Relaxed point defects in Ba2Ta2O7 (Cmcm)

Each is one defect in a periodic cell, named by the atoms that it adds and removes. Nearby atoms may have rearranged, and its site needn't be the most stable one. Unless it was free, the lattice is the bulk crystal's, which may come from another functional.

Al in place of one Ta atom (AlBa16O56Ta15, charge -2), loosely relaxed in r2SCAN:
88
Lattice="8.0839 0 5.882 -8.0839 0 5.882 2.021 -13.6827 0" pbc="T T T"
Ba -0.005 -12.26 1.466
O 0.007 -9.523 1.465
Ta 2.028 -9.274 1.467
Ba 1.996 -5.512 1.471
Ta 0.06 -1.559 1.472
O 2.013 -1.399 1.47
O -2.023 -8.023 2.8
O 2.018 -8.01 2.804
O -2.019 -13.674 2.941
O -2.016 -10.918 2.942
O 2.026 -10.91 2.945
O -0.025 -2.793 2.931
O 4.041 -2.781 2.943
O 0.002 0.001 2.948
O 6.063 -13.664 2.966
O 4.04 -5.689 3.025
O -0.035 -5.695 3.073
Ta 4.042 -4.354 4.293
O -4.048 -12.294 4.402
O 0.009 -12.297 4.404
O 4.036 -12.299 4.41
Ta -2.02 -12.178 4.435
Ta 2.022 -12.152 4.407
Ta 6.063 -12.182 4.381
Ba -0.001 -8.143 4.408
Ba -4.04 -8.041 4.411
Ba 4.044 -8.045 4.41
Ta 0 -4.432 4.414
O 2.003 -4.179 4.36
O 6.081 -4.178 4.352
Ba 2.057 -1.462 4.365
Ba 6.026 -1.462 4.362
Ta -4.042 -4.352 4.536
O -2.004 -4.175 4.472
Ba -2.059 -1.459 4.462
O 4.045 -5.616 5.688
O -2.023 -13.651 5.84
O -4.039 -5.686 5.803
O 0.036 -5.695 5.755
O 8.049 -5.696 5.755
O 6.064 -13.677 5.872
O -6.059 -10.908 5.867
O -2.015 -10.887 5.862
O 2.013 -10.911 5.868
O 6.068 -10.919 5.866
O -4.042 -2.773 5.888
O 0.028 -2.794 5.894
O 4.043 -2.784 5.893
O 8.059 -2.792 5.894
O 0.002 0 5.87
O -6.065 -8.005 6.016
O -2.015 -7.991 6.02
O 2.022 -8.008 6.016
O 6.057 -8.022 6.019
Ba -4.008 -12.288 7.349
Ba -0.033 -12.291 7.348
Ba 4.049 -12.261 7.349
O -4.037 -9.521 7.349
O -0.001 -9.524 7.348
O 4.035 -9.53 7.349
Ta 2.02 -9.276 7.35
Ta -2.021 -9.264 7.35
Ta 6.06 -9.3 7.35
Ba -1.993 -5.5 7.357
Ba 2.079 -5.506 7.352
Ba 6.005 -5.535 7.357
Al -4.053 -1.622 7.359
Ta -0.06 -1.559 7.353
Ta 4.043 -1.56 7.353
O -2.006 -1.4 7.353
O 2.035 -1.363 7.351
O 6.055 -1.362 7.351
O -2.01 -7.996 8.686
O 2.024 -8.011 8.686
O -2.017 -10.895 8.831
O 2.01 -10.912 8.828
O 0.03 -2.793 8.812
O 4.044 -2.782 8.814
O 0.003 0 8.83
O 0.038 -5.693 8.955
O 4.039 -5.612 9.023
O 0.008 -12.302 10.293
Ta 2.022 -12.152 10.29
Ba 0 -8.142 10.297
Ta 0.001 -4.431 10.297
Ba 2.058 -1.459 10.341
O 2.005 -4.175 10.356
O 0.004 0.001 11.753

Al in place of one Ta atom (AlBa16O56Ta15), loosely relaxed in r2SCAN:
88
Lattice="8.0839 0 5.882 -8.0839 0 5.882 2.021 -13.6827 0" pbc="T T T"
O 2.015 -13.658 0.023
O 2.005 -7.938 0.706
Ba -0.058 -12.27 1.47
O -0.079 -9.579 1.468
Al 1.834 -9.618 1.472
Ba 2.017 -5.093 1.472
Ta -0.007 -1.521 1.472
O 2.019 -1.386 1.471
O 2.003 -7.94 2.239
O -2.107 -8.053 2.844
O 2.014 -13.659 2.918
O 1.989 -10.819 2.927
O 0.013 -2.767 2.922
O 4.027 -2.79 2.914
O -2.057 -10.947 2.952
O 4 -5.678 3.044
O 0.026 -5.666 3.052
Ba 3.978 -8.157 4.207
Ba 0.06 -8.119 4.268
O 0.004 -12.319 4.38
O 4.03 -12.3 4.364
Ta -2.025 -12.148 4.415
Ta 2.012 -12.118 4.385
Ta 6.059 -12.147 4.406
Ta -4.042 -4.446 4.416
Ta -0.005 -4.433 4.416
Ta 4.043 -4.446 4.41
O -2.023 -4.183 4.422
O 2.018 -4.157 4.389
O 6.061 -4.182 4.402
Ba -2.027 -1.457 4.412
Ba 6.057 -1.456 4.412
Ba 2.018 -1.444 4.416
O -4.054 -12.3 4.457
Ba -4.108 -8.158 4.615
O 0.018 -5.697 5.737
O 4.037 -5.714 5.726
O 2.026 -10.915 5.841
O -4.08 -5.679 5.781
O 8.111 -5.667 5.775
O 2.019 -13.677 5.859
O -1.967 -10.925 5.856
O 6.025 -10.946 5.869
O -6.093 -10.818 5.895
O -4.058 -2.79 5.91
O -0.006 -2.78 5.897
O 4.034 -2.803 5.895
O 8.096 -2.767 5.902
O -4.037 -0.015 5.883
O 4.028 -0.031 5.88
O 5.974 -8.051 5.98
O -1.917 -8.014 5.978
O 2.04 -8.017 5.98
Ba 4.022 -12.253 7.352
Ba -4.023 -12.192 7.353
Ba 0.018 -12.234 7.352
O 0.063 -9.576 7.351
O 4.014 -9.595 7.354
O -3.908 -9.537 7.353
Ta -1.999 -9.257 7.351
Ta 2.028 -9.251 7.352
Ta 6.033 -9.288 7.352
Ba 6.053 -5.659 7.356
Ba -2.017 -5.616 7.354
Ba 2.031 -5.613 7.353
Ta 4.031 -1.571 7.353
Ta -4.041 -1.537 7.353
Ta -0.005 -1.55 7.354
O -2.018 -1.38 7.353
O 2.011 -1.392 7.353
O 6.053 -1.393 7.353
O -1.914 -8.015 8.724
O 2.041 -8.018 8.724
O 2.019 -13.678 8.845
O -1.968 -10.925 8.847
O -0.005 -2.781 8.809
O 4.035 -2.804 8.809
O -4.037 -0.015 8.822
O 4.028 -0.032 8.824
O 2.024 -10.917 8.862
O 0.017 -5.696 8.972
O 4.031 -5.713 8.982
O 0.004 -12.318 10.326
Ta 2.012 -12.117 10.321
Ta -0.005 -4.434 10.293
O 2.018 -4.157 10.321
Ba 2.017 -1.444 10.291
Ba 0.06 -8.118 10.439

Al in place of one Ta atom (AlBa16O56Ta15, charge +2), loosely relaxed in r2SCAN:
88
Lattice="8.0839 0 5.882 -8.0839 0 5.882 2.021 -13.6827 0" pbc="T T T"
O 1.976 -13.642 0.04
O -0.078 -9.509 1.449
Ba -0.14 -12.328 1.474
Al 1.651 -9.842 1.482
O 2.173 -8.118 1.48
Ba 2.008 -4.683 1.474
Ta -0.047 -1.511 1.472
O 1.99 -1.382 1.477
O -2.056 -8.006 2.815
O 1.973 -13.652 2.935
O 1.914 -10.826 2.943
O -0.011 -2.781 2.914
O 3.99 -2.782 2.912
O -2.048 -10.909 2.97
O 0.121 -5.68 3.049
O 3.886 -5.647 3.061
Ba 0.03 -8.099 4.32
Ba 4.039 -8.065 4.255
O -0.031 -12.303 4.427
O 4.002 -12.284 4.352
Ta -2.056 -12.119 4.434
Ta 1.98 -12.149 4.42
Ta 6.021 -12.133 4.41
Ba -4.051 -8.133 4.419
Ta -4.082 -4.455 4.391
Ta -0.022 -4.454 4.423
Ta 4.012 -4.425 4.443
O -2.05 -4.225 4.401
O 6.039 -4.196 4.427
Ba -2.063 -1.475 4.411
Ba 6.025 -1.456 4.415
Ba 1.992 -1.44 4.41
O -4.078 -12.279 4.452
O 1.986 -4.134 4.483
O -0.045 -5.737 5.732
O 4.038 -5.706 5.745
O 6.015 -13.67 5.847
O -4.218 -5.687 5.756
O 8.201 -5.642 5.781
O 1.997 -13.672 5.858
O -2.055 -10.913 5.905
O 2.04 -10.917 5.862
O 6.001 -10.907 5.86
O -6.102 -10.806 5.904
O -4.091 -2.798 5.918
O -0.045 -2.796 5.912
O 4.01 -2.777 5.894
O 8.081 -2.764 5.913
O -4.07 -0.007 5.885
O -1.985 -8.085 6.015
O 2.065 -8.031 5.954
O 5.984 -8.025 5.974
O -4.46 -8.083 7.192
O 0.089 -9.588 7.277
Ta 2.087 -9.253 7.33
Ta 6.024 -9.259 7.339
Ba -2.105 -5.641 7.345
Ba 1.992 -5.551 7.342
Ta -0.032 -1.575 7.344
Ba 0.008 -12.275 7.356
Ba 4.015 -12.254 7.362
Ba -4.058 -12.239 7.351
O 4.032 -9.548 7.412
Ta -1.79 -9.295 7.399
Ba 6.082 -5.565 7.357
Ta 3.994 -1.571 7.365
Ta -4.058 -1.52 7.353
O -2.039 -1.367 7.353
O 1.979 -1.378 7.354
O 6.021 -1.382 7.351
O -3.988 -9.435 7.572
O -1.819 -8.039 8.742
O 1.986 -8.012 8.687
O -2.037 -13.679 8.808
O -2.045 -10.908 8.789
O -0.04 -2.764 8.816
O 4.016 -2.8 8.798
O 4 -0.013 8.819
O 1.99 -13.644 8.879
O 2.007 -10.889 8.862
O -0.035 -5.694 8.968
O 4.021 -5.727 8.955
O 1.994 -4.123 10.231
O -0.031 -12.273 10.312
Ta 1.981 -12.134 10.283
Ta -0.022 -4.421 10.274
Ba 1.993 -1.431 10.298
Ba 0.106 -8.038 10.5

Al in place of one Ta atom (AlBa16O56Ta15, charge +4), loosely relaxed in r2SCAN:
88
Lattice="8.0839 0 5.882 -8.0839 0 5.882 2.021 -13.6827 0" pbc="T T T"
O 2.005 -13.664 0.019
Al 1.691 -9.628 1.285
O -0.05 -9.504 1.375
Ba -0.065 -12.29 1.461
Ba 2.049 -4.731 1.464
Ta -0.014 -1.528 1.466
O 2.023 -1.385 1.474
O 1.954 -7.637 1.844
O 3.063 -9.925 2.472
O -1.99 -7.977 2.77
O 1.993 -13.62 2.944
O 1.895 -10.743 2.939
O 0.016 -2.752 2.934
O 4.037 -2.785 2.919
O -2.016 -13.649 2.983
O -2.01 -10.876 2.988
O 0.123 -5.633 3.03
O 3.965 -5.649 3.056
Ba 0.111 -8.061 4.231
Ba 4.028 -8.024 4.326
O -4.039 -12.291 4.444
O 4.02 -12.274 4.353
O 0.024 -12.221 4.42
Ta -2.024 -12.129 4.406
Ta 6.063 -12.132 4.402
Ba -3.984 -8.062 4.382
Ta -4.041 -4.433 4.389
Ta 0.007 -4.432 4.428
Ta 4.047 -4.42 4.438
O -2.013 -4.198 4.403
Ba -2.032 -1.48 4.412
Ba 2.04 -1.463 4.407
Ba 6.067 -1.462 4.426
Ta 2.035 -12.26 4.54
O 6.073 -4.203 4.464
O 2.028 -4.137 4.456
O -4.132 -5.677 5.746
O -0.006 -5.742 5.71
O 2.032 -13.674 5.847
O 6.036 -10.893 5.835
O 4.041 -5.693 5.752
O 8.23 -5.695 5.771
O -1.983 -13.677 5.896
O 6.045 -13.655 5.859
O 2.078 -10.924 5.891
O -6.084 -10.841 5.882
O -4.06 -2.793 5.913
O 0.01 -2.792 5.918
O 4.042 -2.774 5.905
O 8.103 -2.798 5.931
O -2.11 -10.909 5.952
O -1.936 -8.164 5.968
O 2.046 -8.033 5.982
O 6.02 -7.991 5.951
O -5.857 -8.051 6.413
Ta -1.67 -9.405 7.318
Ta 2.179 -9.261 7.341
Ta 6.084 -9.236 7.299
Ba -2.057 -5.685 7.318
Ba 6.116 -5.519 7.33
Ba -4.056 -12.286 7.352
Ba 0.053 -12.319 7.39
Ba 4.079 -12.247 7.387
O 0.152 -9.583 7.364
O 4.096 -9.531 7.372
Ba 2.008 -5.546 7.354
Ta 0.012 -1.621 7.4
Ta 4.035 -1.567 7.356
Ta -4.02 -1.534 7.356
O -1.995 -1.383 7.357
O 2.015 -1.364 7.365
O 6.049 -1.366 7.356
O -2.016 -8.152 8.639
O 2.06 -8.017 8.694
O -2.043 -10.924 8.751
O 2.06 -10.906 8.844
O 0.001 -2.812 8.832
O 4.044 -2.768 8.813
O -4.031 -0.005 8.817
O 2.024 -13.674 8.855
O 4.066 -5.69 8.936
O -0.039 -5.726 8.969
O 2.022 -4.147 10.24
O -0.008 -12.273 10.283
Ta 2.025 -12.136 10.281
Ba 0.047 -8.065 10.343
Ta 0.01 -4.458 10.295
Ba 2.026 -1.443 10.312

Al in place of one Ta atom (AlBa16O56Ta15, charge -1, atomic moments summing to 0.9 μB), loosely relaxed in r2SCAN:
88
Lattice="8.0839 0 5.882 -8.0839 0 5.882 2.021 -13.6827 0" pbc="T T T"
O 2.023 -13.655 0.01
Ba -0.018 -12.202 1.466
O -0.084 -9.554 1.463
Al 2.014 -9.456 1.465
Ba 2.023 -5.613 1.468
Ta 0.002 -1.521 1.468
O 2.024 -1.361 1.466
O 2.022 -8.058 2.596
O -2.078 -8.005 2.828
O 2.022 -13.658 2.92
O 2.021 -10.852 2.905
O 4.046 -2.764 2.923
O 0 -2.749 2.926
O -2.06 -10.916 2.957
O -0.012 -5.668 3.064
O 4.054 -5.676 3.062
Ba 0.05 -8.175 4.292
Ba 3.997 -8.18 4.287
O -4.046 -12.297 4.439
O 0.009 -12.298 4.375
O 4.038 -12.297 4.372
Ta -2.019 -12.133 4.408
Ta 2.023 -12.091 4.362
Ta 6.065 -12.133 4.406
Ta -4.039 -4.424 4.42
Ta 0.001 -4.419 4.405
Ta 4.045 -4.423 4.4
O -2.019 -4.151 4.411
O 2.023 -4.152 4.388
O 6.065 -4.15 4.406
Ba -2.015 -1.435 4.409
Ba 2.018 -1.435 4.408
Ba 6.068 -1.435 4.407
Ba -4.086 -8.183 4.531
O 0.018 -5.673 5.736
O 4.033 -5.675 5.734
O 2.025 -10.889 5.827
O -4.026 -5.676 5.758
O 8.072 -5.668 5.758
O -2.011 -13.679 5.878
O 2.024 -13.667 5.871
O -1.975 -10.912 5.853
O 6.021 -10.914 5.855
O -6.062 -10.85 5.906
O -4.039 -2.761 5.89
O 0.003 -2.76 5.892
O 4.041 -2.77 5.89
O 8.084 -2.747 5.888
O 4.036 0 5.876
O -1.956 -7.999 5.99
O 2.025 -7.98 5.994
O 5.999 -8.002 5.992
O -6.063 -8.056 6.219
Ba -4.022 -12.197 7.349
Ba 0.023 -12.214 7.347
Ba 4.024 -12.217 7.348
O -3.951 -9.55 7.345
O 0.042 -9.553 7.347
Ta -2.031 -9.247 7.348
Ta 6.078 -9.25 7.349
Ta -4.039 -1.534 7.349
Ta 0.002 -1.522 7.35
Ta 4.043 -1.54 7.349
O -2.018 -1.365 7.348
O 2.023 -1.367 7.348
O 6.062 -1.363 7.348
O 4.007 -9.555 7.352
Ta 2.024 -9.224 7.35
Ba -1.998 -5.611 7.351
Ba 2.025 -5.58 7.353
Ba 6.043 -5.614 7.353
O -1.954 -8.002 8.708
O 2.025 -7.983 8.708
O -2.011 -13.68 8.817
O 2.023 -13.669 8.824
O -1.976 -10.913 8.84
O 0.004 -2.763 8.804
O 4.043 -2.773 8.803
O 4.036 -0.002 8.819
O 2.023 -10.893 8.864
O 0.015 -5.674 8.968
O 4.03 -5.678 8.969
O 0.008 -12.297 10.321
Ta 2.022 -12.091 10.335
Ta 0.001 -4.419 10.299
O 2.023 -4.153 10.311
Ba 2.019 -1.437 10.29
Ba 0.048 -8.175 10.41

Al in place of one Ta atom (AlBa16O56Ta15, charge +1, atomic moments summing to 0.9 μB), loosely relaxed in r2SCAN:
88
Lattice="8.0839 0 5.882 -8.0839 0 5.882 2.021 -13.6827 0" pbc="T T T"
O 2.022 -13.658 0.019
O 2.02 -7.891 0.792
Ba -0.037 -12.254 1.47
Al 2.021 -9.721 1.471
O 0.019 -9.53 1.468
Ba 2.024 -4.754 1.472
Ta -0.011 -1.521 1.472
O 2.025 -1.41 1.47
O 2.024 -7.917 2.178
O -2.05 -8.041 2.837
O 2.022 -13.662 2.921
O 2.02 -10.832 2.935
O 0.024 -2.782 2.914
O 4.027 -2.804 2.908
O -2.026 -10.925 2.952
O 0.126 -5.671 3.061
O 3.915 -5.681 3.064
O -4.047 -12.299 4.429
O 0.007 -12.308 4.392
O 4.038 -12.301 4.391
Ta -2.019 -12.146 4.408
Ta 2.022 -12.131 4.405
Ta 6.065 -12.146 4.414
Ba 0.023 -8.142 4.354
Ba 4.022 -8.146 4.354
Ta -4.046 -4.45 4.392
Ta 4.038 -4.45 4.436
Ta 0.005 -4.446 4.435
O -2.02 -4.216 4.409
O 6.064 -4.213 4.413
Ba -2.021 -1.466 4.409
Ba 6.063 -1.465 4.413
Ba 2.023 -1.444 4.417
Ba -4.066 -8.147 4.475
O 2.021 -4.14 4.476
O -0.017 -5.718 5.749
O 4.061 -5.725 5.748
O 2.024 -10.9 5.845
O -4.167 -5.679 5.766
O 8.209 -5.669 5.767
O 2.023 -13.666 5.858
O -2.01 -10.929 5.869
O 6.056 -10.923 5.867
O -6.064 -10.824 5.882
O -4.058 -2.802 5.914
O -0.012 -2.775 5.899
O 4.05 -2.79 5.898
O 8.105 -2.779 5.908
O -4.034 -0.017 5.881
O 4.038 -0.014 5.879
O -1.992 -8.042 5.99
O 2.021 -8.008 5.993
O 6.036 -8.037 5.993
O -4.059 -9.536 7.35
O 0.012 -9.538 7.348
Ba -4.008 -12.259 7.352
Ba 0.015 -12.226 7.351
Ba 4.036 -12.231 7.352
O 4.035 -9.538 7.352
Ta -2.061 -9.292 7.351
Ta 2.022 -9.256 7.352
Ta 6.105 -9.286 7.354
Ba -2.074 -5.633 7.356
Ba 2.023 -5.562 7.353
Ba 6.113 -5.627 7.358
Ta 0.002 -1.551 7.353
Ta 4.038 -1.561 7.353
Ta -4.023 -1.536 7.353
O -2.016 -1.37 7.352
O 2.016 -1.381 7.352
O 6.064 -1.379 7.353
O -1.988 -8.047 8.716
O 2.023 -8.011 8.712
O 2.022 -13.667 8.844
O -2.01 -10.931 8.832
O -0.01 -2.775 8.806
O 4.05 -2.792 8.806
O -4.034 -0.019 8.821
O 4.037 -0.015 8.825
O 2.021 -10.902 8.855
O -0.014 -5.717 8.961
O 4.054 -5.725 8.961
O 2.02 -4.141 10.236
O 0.007 -12.307 10.312
Ta 2.021 -12.129 10.3
Ta 0.005 -4.444 10.274
Ba 2.023 -1.444 10.289
Ba 0.025 -8.139 10.357

Al in place of one Ta atom (AlBa16O56Ta15, charge +3, atomic moments summing to 0.9 μB), loosely relaxed in r2SCAN:
88
Lattice="8.0839 0 5.882 -8.0839 0 5.882 2.021 -13.6827 0" pbc="T T T"
O 2.158 -8.102 1.425
Ba -0.137 -12.336 1.473
Al 1.65 -9.861 1.478
O -0.065 -9.505 1.464
Ba 2.001 -4.666 1.472
Ta -0.049 -1.518 1.474
O 1.989 -1.384 1.474
O -2.054 -8.007 2.822
O 6.045 -13.681 2.932
O 1.969 -13.649 2.924
O 1.945 -10.814 2.942
O -0.012 -2.782 2.913
O 3.992 -2.792 2.912
O -2.054 -10.9 2.974
O 0.123 -5.672 3.05
O 3.876 -5.672 3.061
Ba 0.051 -8.076 4.303
Ba 4.056 -8.081 4.347
O -0.034 -12.284 4.425
O 4.003 -12.284 4.361
Ta -2.056 -12.125 4.426
Ta 1.986 -12.147 4.431
Ta 6.025 -12.131 4.407
Ba -4.039 -8.106 4.422
Ta -4.083 -4.451 4.392
Ta -0.024 -4.448 4.429
Ta 4.006 -4.441 4.437
O -2.05 -4.221 4.405
O 6.035 -4.207 4.421
Ba -2.057 -1.474 4.411
Ba 6.028 -1.466 4.416
Ba 1.988 -1.444 4.41
O -4.079 -12.281 4.456
O 1.99 -4.137 4.486
O -0.048 -5.731 5.736
O 4.039 -5.717 5.748
O 1.994 -13.662 5.847
O -4.215 -5.686 5.759
O 8.204 -5.653 5.778
O 6.018 -13.671 5.855
O 10.054 -13.644 5.91
O -2.074 -10.908 5.922
O 2.036 -10.906 5.86
O 6.015 -10.902 5.857
O -6.105 -10.809 5.9
O -4.09 -2.799 5.918
O -0.041 -2.791 5.908
O 4.01 -2.787 5.9
O 8.073 -2.773 5.913
O -4.065 -0.005 5.894
O -1.965 -8.091 6.004
O 2.045 -8.024 5.973
O 6.017 -8.014 5.989
O 0.095 -9.582 7.313
Ta 2.105 -9.253 7.341
Ta 6.039 -9.259 7.348
O -4.496 -8.058 7.272
Ba 1.991 -5.542 7.347
Ba -4.065 -12.266 7.352
Ba 0.018 -12.284 7.355
Ba 4.017 -12.254 7.358
O 4.045 -9.535 7.375
Ta -1.765 -9.319 7.372
Ba -2.103 -5.622 7.351
Ba 6.088 -5.544 7.357
Ta -0.029 -1.58 7.351
Ta 3.994 -1.581 7.358
Ta -4.055 -1.528 7.353
O -2.04 -1.37 7.355
O 1.981 -1.374 7.354
O 6.017 -1.382 7.353
O -4.052 -9.4 7.471
O -1.881 -8.068 8.726
O 2.012 -8.016 8.7
O 6.02 -13.679 8.841
O -2.073 -10.903 8.783
O -0.039 -2.777 8.811
O 4.014 -2.793 8.805
O 1.992 -13.65 8.87
O 2.02 -10.893 8.854
O -0.042 -5.71 8.969
O 4.028 -5.721 8.954
O 1.992 -4.13 10.227
O -0.034 -12.269 10.297
Ta 1.986 -12.14 10.277
Ta -0.025 -4.431 10.276
Ba 1.989 -1.438 10.299
Ba 0.093 -8.043 10.459
